Relaxed structures: Cmce P(010) on Pna21 MgGeN2(010)

6 cells of P(010) on 3 of MgGeN2(010), with [10-1] along [100]; the film is strained by −0.1% and −3.8% in the plane and +1.0% along its normal. The learned potential PET-MAD placed the film on the substrate, for up to three pairs of terminations. DFT then relaxed up to 6 Å on each side of the interface, with the rest of the substrate held and the rest of the film rigid, and the same atoms of each slab alone.

The strained slab of Cmce P(010) alone (P120), relaxed in r2SCAN+rVV10:
120
Lattice="0 5.4905 0 -15.4853 0 0 0 0 38.4" pbc="T T F"
P -12.814 0.019 7.394
P -5.071 0.018 7.394
P -9.8 1.554 7.392
P -2.059 1.552 7.392
P -15.395 1.848 7.394
P -7.651 1.849 7.394
P -12.382 3.383 7.391
P -4.64 3.382 7.391
P -10.233 3.681 7.393
P -2.491 3.678 7.394
P -14.963 5.212 7.391
P -7.22 5.213 7.391
P -12.384 0.634 9.521
P -4.642 0.632 9.521
P -10.231 0.937 9.519
P -2.489 0.935 9.519
P -14.966 2.463 9.521
P -7.223 2.464 9.521
P -12.813 2.767 9.518
P -5.07 2.765 9.519
P -9.804 4.295 9.521
P -2.062 4.293 9.521
P -15.393 4.596 9.519
P -7.65 4.597 9.519
P -14.175 0.83 12.744
P -6.433 0.83 12.744
P -9.013 2.66 12.744
P -1.271 2.66 12.744
P -11.594 4.49 12.744
P -3.852 4.49 12.744
P -8.582 0.531 12.755
P -0.84 0.531 12.755
P -11.163 2.361 12.755
P -3.42 2.361 12.755
P -13.744 4.191 12.755
P -6.001 4.191 12.755
P -13.742 1.447 14.873
P -6 1.447 14.873
P -11.593 1.747 14.885
P -3.85 1.747 14.885
P -8.581 3.277 14.873
P -0.838 3.277 14.873
P -14.174 3.577 14.885
P -6.431 3.577 14.885
P -11.161 5.107 14.873
P -3.419 5.107 14.873
P -9.012 5.407 14.885
P -1.269 5.407 14.885
P -9.873 1.446 18.137
P -2.13 1.446 18.137
P -15.466 1.745 18.127
P -7.723 1.745 18.127
P -12.454 3.276 18.137
P -4.711 3.276 18.137
P -10.304 3.575 18.127
P -2.561 3.575 18.127
P -15.034 5.106 18.137
P -7.292 5.106 18.137
P -12.885 5.405 18.127
P -5.142 5.405 18.127
P -12.452 0.531 20.256
P -4.709 0.531 20.256
P -10.303 0.832 20.268
P -2.56 0.832 20.268
P -15.033 2.362 20.256
P -7.29 2.362 20.256
P -12.883 2.662 20.268
P -5.141 2.662 20.268
P -9.871 4.192 20.256
P -2.128 4.192 20.256
P -15.464 4.492 20.268
P -7.722 4.492 20.268
P -8.582 0.531 23.52
P -0.84 0.531 23.52
P -14.175 0.83 23.51
P -6.433 0.83 23.51
P -11.163 2.361 23.52
P -3.42 2.361 23.52
P -9.013 2.66 23.51
P -1.271 2.66 23.51
P -13.744 4.191 23.52
P -6.001 4.191 23.52
P -11.594 4.49 23.51
P -3.852 4.49 23.51
P -13.742 1.447 25.639
P -6 1.447 25.639
P -8.581 3.277 25.639
P -0.838 3.277 25.639
P -11.161 5.107 25.639
P -3.419 5.107 25.639
P -11.593 1.747 25.651
P -3.85 1.747 25.651
P -14.174 3.577 25.651
P -6.431 3.577 25.651
P -9.012 5.407 25.651
P -1.269 5.407 25.651
P -9.857 1.478 28.888
P -2.114 1.478 28.888
P -15.451 1.774 28.883
P -7.708 1.774 28.883
P -12.438 3.308 28.888
P -4.695 3.308 28.888
P -10.289 3.605 28.883
P -2.547 3.605 28.883
P -15.019 5.138 28.888
P -7.276 5.138 28.888
P -12.87 5.435 28.883
P -5.128 5.435 28.883
P -12.435 0.566 30.991
P -4.692 0.566 30.991
P -10.29 0.857 30.999
P -2.547 0.857 30.999
P -15.015 2.396 30.991
P -7.273 2.396 30.991
P -12.871 2.687 30.999
P -5.128 2.687 30.999
P -9.854 4.226 30.991
P -2.111 4.226 30.991
P -15.452 4.518 30.999
P -7.709 4.518 30.999

The interface (Ge36Mg36N72P120), relaxed in r2SCAN+rVV10:
264
Lattice="0 5.4905 0 -15.4853 0 0 0 0 57.6" pbc="T T F"
N -14.822 3.072 6.622
N -9.66 3.072 6.622
N -4.499 3.072 6.622
Mg -10.384 4.936 6.772
Mg -5.223 4.936 6.772
Mg -0.061 4.936 6.772
N -12.392 4.948 6.906
N -7.23 4.948 6.906
N -2.068 4.948 6.906
Ge -13.157 3.316 7.039
Ge -7.996 3.316 7.039
Ge -2.834 3.316 7.039
N -12.4 2.194 8.276
N -7.238 2.194 8.276
N -2.076 2.194 8.276
Ge -12.953 0.418 8.391
Ge -7.791 0.418 8.391
Ge -2.629 0.418 8.391
Mg -10.339 2.266 8.371
Mg -5.177 2.266 8.371
Mg -0.015 2.266 8.371
N -14.804 0.328 8.51
N -9.643 0.328 8.51
N -4.481 0.328 8.51
N -12.224 5.176 9.931
N -7.062 5.176 9.931
N -1.9 5.176 9.931
Mg -12.904 3.223 10.071
Mg -7.742 3.223 10.071
Mg -2.58 3.223 10.071
Ge -10.366 5.089 10.056
Ge -5.204 5.089 10.056
Ge -0.042 5.089 10.056
N -15.007 3.295 10.166
N -9.845 3.295 10.166
N -4.683 3.295 10.166
N -14.997 0.55 11.575
N -9.835 0.55 11.575
N -4.673 0.55 11.575
Mg -12.905 0.467 11.708
Mg -7.743 0.467 11.708
Mg -2.581 0.467 11.708
Ge -10.364 2.34 11.691
Ge -5.202 2.34 11.691
Ge -0.04 2.34 11.691
N -12.223 2.415 11.813
N -7.061 2.415 11.813
N -1.899 2.415 11.813
N -14.804 3.075 13.227
N -9.642 3.075 13.227
N -4.48 3.075 13.227
Mg -10.324 5.024 13.333
Mg -5.162 5.024 13.333
Mg 0 5.024 13.333
Ge -12.945 3.15 13.35
Ge -7.783 3.15 13.35
Ge -2.621 3.15 13.35
N -12.416 4.941 13.466
N -7.254 4.941 13.466
N -2.093 4.941 13.466
N -12.416 2.195 14.872
N -7.254 2.195 14.872
N -2.093 2.195 14.872
Ge -12.945 0.405 14.987
Ge -7.783 0.405 14.987
Ge -2.621 0.405 14.987
Mg -10.324 2.278 15.005
Mg -5.162 2.278 15.005
Mg 0 2.278 15.005
N -14.804 0.33 15.11
N -9.642 0.33 15.11
N -4.48 0.33 15.11
N -12.223 5.161 16.524
N -7.061 5.161 16.524
N -1.899 5.161 16.524
Mg -12.905 3.212 16.629
Mg -7.743 3.212 16.629
Mg -2.581 3.212 16.629
Ge -10.364 5.086 16.647
Ge -5.202 5.086 16.647
Ge -0.04 5.086 16.647
N -14.997 3.295 16.762
N -9.835 3.295 16.762
N -4.673 3.295 16.762
N -14.997 0.55 18.168
N -9.835 0.55 18.168
N -4.673 0.55 18.168
Mg -12.905 0.467 18.301
Mg -7.743 0.467 18.301
Mg -2.581 0.467 18.301
Ge -10.364 2.34 18.284
Ge -5.202 2.34 18.284
Ge -0.04 2.34 18.284
N -12.223 2.415 18.407
N -7.061 2.415 18.407
N -1.899 2.415 18.407
N -14.804 3.075 19.821
N -9.642 3.075 19.821
N -4.48 3.075 19.821
Ge -12.945 3.15 19.943
Ge -7.783 3.15 19.943
Ge -2.621 3.15 19.943
Mg -10.324 5.024 19.926
Mg -5.162 5.024 19.926
Mg 0 5.024 19.926
N -2.093 4.939 20.049
N -12.411 4.938 20.071
N -7.254 4.939 20.063
N -2.079 2.2 21.44
N -12.414 2.198 21.489
N -7.282 2.199 21.491
Ge -12.948 0.402 21.592
Ge -7.799 0.399 21.577
Ge -2.609 0.417 21.565
Mg -15.461 2.297 21.611
Mg -10.319 2.274 21.619
Mg -5.178 2.264 21.58
N -14.799 0.337 21.675
N -9.649 0.31 21.685
N -4.474 0.327 21.67
N -7.059 5.15 23.108
N -12.217 5.168 23.15
N -1.887 5.154 23.084
Mg -2.606 3.245 23.167
Ge -5.198 5.095 23.21
Ge -0.035 5.11 23.228
Mg -12.851 3.189 23.315
Mg -7.764 3.213 23.284
N -4.687 3.306 23.336
Ge -10.359 5.109 23.255
N -9.886 3.303 23.434
N -14.913 3.358 23.392
N -4.644 0.535 24.672
N -14.946 0.63 24.659
N -9.736 0.579 24.68
Ge -0.233 2.3 24.692
Mg -2.6 0.52 24.843
Ge -5.09 2.276 24.809
N -1.97 2.414 24.826
Mg -12.954 0.41 24.918
Mg -7.704 0.466 24.864
Ge -10.273 2.313 25.004
N -6.974 2.473 25.103
N -12.223 2.37 25.238
P -7.132 2.778 26.787
P -12.565 2.488 26.902
P -14.795 2.597 27.158
P -4.963 2.551 27.277
P -10.061 4.304 27.29
P -12.217 4.652 27.261
P -7.543 0.683 27.447
P -15.166 0.422 27.464
P -1.841 0.696 27.508
P -9.686 0.978 27.507
P -2.351 4.102 27.491
P -4.476 4.646 27.474
P -15.147 3.248 29.404
P -9.698 3.701 29.511
P -12.581 5.109 29.49
P -7.114 0.051 29.602
P -2.332 1.379 29.629
P -4.462 1.767 29.599
P -7.581 3.453 29.634
P -1.816 3.488 29.605
P -4.961 5.166 29.624
P -14.744 5.381 29.602
P -10.052 1.523 29.654
P -12.175 1.719 29.683
P -13.935 1.487 32.82
P -6.193 1.487 32.82
P -8.342 1.786 32.81
P -0.6 1.786 32.81
P -11.354 3.317 32.82
P -3.612 3.317 32.82
P -13.504 3.616 32.81
P -5.761 3.616 32.81
P -8.774 5.147 32.82
P -1.031 5.147 32.82
P -10.923 5.446 32.81
P -3.18 5.446 32.81
P -11.356 0.572 34.939
P -3.613 0.572 34.939
P -8.775 2.402 34.939
P -1.032 2.402 34.939
P -13.937 4.233 34.939
P -6.194 4.233 34.939
P -13.505 0.873 34.951
P -5.763 0.873 34.951
P -10.925 2.703 34.951
P -3.182 2.703 34.951
P -8.344 4.533 34.951
P -0.601 4.533 34.951
P -15.226 0.571 38.203
P -7.483 0.571 38.203
P -9.633 0.871 38.192
P -1.89 0.871 38.192
P -12.645 2.402 38.203
P -4.902 2.402 38.203
P -14.794 2.701 38.192
P -7.052 2.701 38.192
P -10.064 4.232 38.203
P -2.321 4.232 38.203
P -12.214 4.531 38.192
P -4.471 4.531 38.192
P -10.066 1.487 40.322
P -2.323 1.487 40.322
P -12.215 1.788 40.333
P -4.472 1.788 40.333
P -15.227 3.318 40.322
P -7.485 3.318 40.322
P -9.634 3.618 40.333
P -1.891 3.618 40.333
P -12.646 5.148 40.322
P -4.904 5.148 40.322
P -14.796 5.448 40.333
P -7.053 5.448 40.333
P -13.935 1.487 43.586
P -6.193 1.487 43.586
P -8.342 1.786 43.575
P -0.6 1.786 43.575
P -11.354 3.317 43.586
P -3.612 3.317 43.586
P -13.504 3.616 43.575
P -5.761 3.616 43.575
P -8.774 5.147 43.586
P -1.031 5.147 43.586
P -10.923 5.446 43.575
P -3.18 5.446 43.575
P -11.356 0.572 45.705
P -3.613 0.572 45.705
P -13.505 0.873 45.716
P -5.763 0.873 45.716
P -8.775 2.402 45.705
P -1.032 2.402 45.705
P -10.925 2.703 45.716
P -3.182 2.703 45.716
P -13.937 4.233 45.705
P -6.194 4.233 45.705
P -8.344 4.533 45.716
P -0.601 4.533 45.716
P -9.647 0.9 48.949
P -1.905 0.9 48.949
P -14.809 2.73 48.949
P -7.066 2.73 48.949
P -12.228 4.56 48.949
P -4.485 4.56 48.949
P -15.241 0.603 48.954
P -7.499 0.603 48.954
P -12.661 2.433 48.954
P -4.918 2.433 48.954
P -10.08 4.264 48.954
P -2.337 4.264 48.954
P -10.083 1.521 51.057
P -2.34 1.521 51.057
P -12.228 1.813 51.065
P -4.485 1.813 51.065
P -15.245 3.352 51.057
P -7.502 3.352 51.057
P -9.647 3.643 51.065
P -1.904 3.643 51.065
P -12.664 5.182 51.057
P -4.921 5.182 51.057
P -14.809 5.473 51.065
P -7.066 5.473 51.065
